Relaxed structures: InAs/In0.25Al0.25Ga0.5As0.5625Sb0.4375 on InP(001)

Each layer is strained to the substrate's lattice, and an alloy is one quasirandom cell.

Bulk In0.25Al0.25Ga0.5As0.5625Sb0.4375, strained in its (001) plane (4 Al, 9 As, 8 Ga, 4 In and 7 Sb atoms), relaxed in r2SCAN+rVV10:
32
Lattice="8.3226 0 0 0 8.3226 0 0 0 12.0693" pbc="T T T"
Ga 4.312 0.017 0.688
Ga 8.163 0.107 0.802
In 4.206 4.145 0.784
Al 8.27 4.051 0.916
Sb 2.119 0.092 2.154
As 2.03 4.04 2.241
As 6.188 0.019 2.277
As 6.284 4.154 2.363
Ga 6.162 2.071 3.685
Ga 6.181 6.262 3.678
Ga 2.186 2.149 3.782
In 2.161 6.153 3.768
As 4.222 2.123 5.19
Sb 8.289 2.11 5.219
As 4.309 6.22 5.273
Sb 8.198 6.218 5.311
Ga 4.232 0.044 6.564
Al 4.316 4.138 6.677
Ga 8.276 0.028 6.755
Al 8.143 4.138 6.904
Sb 2.134 0.028 8.119
Sb 2.125 4.14 8.161
Sb 6.207 0.026 8.311
As 6.161 4.123 8.36
Al 6.153 6.143 9.79
Ga 6.226 2.149 9.869
In 2.174 6.267 9.892
In 2.058 2.063 9.979
As 4.288 2.015 11.344
As 8.166 2.12 11.434
Sb 8.212 6.214 11.448
As 4.302 6.307 11.37

A superlattice of the two layers (5 Al, 38 As, 13 Ga, 30 In and 10 Sb atoms), relaxed in r2SCAN:
96
Lattice="8.3226 0 0 0 8.3226 0 0 0 37.0321" pbc="T T T"
In 4.177 0.012 0.656
In 4.201 4.153 0.682
In 8.321 0.035 0.909
In 8.295 4.125 0.884
As 2.157 0.002 2.348
As 2.141 4.162 2.326
As 6.177 0.02 2.37
As 6.188 4.141 2.395
In 2.117 2.088 3.929
In 2.113 6.237 3.927
In 6.218 6.249 3.938
In 6.208 2.073 3.978
As 0.014 2.079 5.496
As 0.007 6.245 5.488
As 4.162 6.243 5.544
As 4.149 2.08 5.565
In 0.004 4.163 7.082
In 4.161 4.167 7.123
In 0.005 8.321 7.088
In 4.159 8.317 7.128
As 6.253 0 8.688
As 2.073 4.163 8.682
As 6.252 4.162 8.681
As 2.072 8.322 8.689
In 2.084 2.083 10.265
In 6.241 2.085 10.269
In 2.083 6.24 10.263
In 6.242 6.238 10.268
As 0.005 2.092 11.838
As 0.006 6.23 11.834
As 4.159 2.082 11.861
As 4.158 6.241 11.853
In 0.018 4.163 13.429
In 4.144 4.166 13.448
In 0.003 8.32 13.388
In 4.159 8.319 13.445
As 6.253 4.175 14.991
As 2.049 8.319 14.999
As 6.273 8.307 14.985
As 2.069 4.164 15.053
In 6.281 2.079 16.534
In 2.037 2.053 16.608
In 6.289 6.241 16.587
In 2.035 6.269 16.618
As 4.194 1.99 18.078
As 4.176 6.329 18.112
As 8.281 2.096 18.236
As 8.308 6.226 18.278
Ga 4.25 0.012 19.508
Ga 8.226 0.015 19.598
In 4.173 4.146 19.562
Al 8.302 4.144 19.654
As 6.198 0.001 21.023
Sb 2.116 0.071 21.026
As 2.019 4.065 21.047
As 6.295 4.169 21.094
Ga 6.183 2.075 22.429
Ga 6.178 6.257 22.447
Ga 2.167 2.17 22.582
In 2.169 6.134 22.617
As 4.236 2.13 23.952
Sb 8.275 2.119 24.017
As 4.331 6.216 24.079
Sb 8.18 6.214 24.11
Ga 4.241 0.053 25.349
Ga 8.271 0.03 25.547
Al 4.324 4.131 25.466
Al 8.134 4.14 25.704
Sb 2.136 0.03 26.907
Sb 2.126 4.138 26.948
Sb 6.206 0.029 27.11
As 6.158 4.122 27.156
Al 6.15 6.14 28.582
Ga 6.224 2.153 28.663
In 2.176 6.267 28.686
In 2.057 2.064 28.774
As 4.291 2.022 30.143
As 8.159 2.125 30.229
Sb 8.205 6.208 30.244
As 4.307 6.301 30.167
Ga 4.325 0.018 31.547
Ga 8.147 0.109 31.657
In 4.208 4.145 31.665
Al 8.258 4.048 31.792
Sb 2.116 0.094 32.97
As 2.02 4.041 33.108
As 6.188 0.023 33.167
As 6.282 4.148 33.267
Ga 2.184 2.125 34.617
Ga 6.152 2.069 34.612
In 2.142 6.179 34.601
Ga 6.185 6.263 34.585
Sb 0.008 2.065 36.085
As 4.168 2.095 36.067
As 4.265 6.232 36.111
Sb 8.227 6.255 36.193
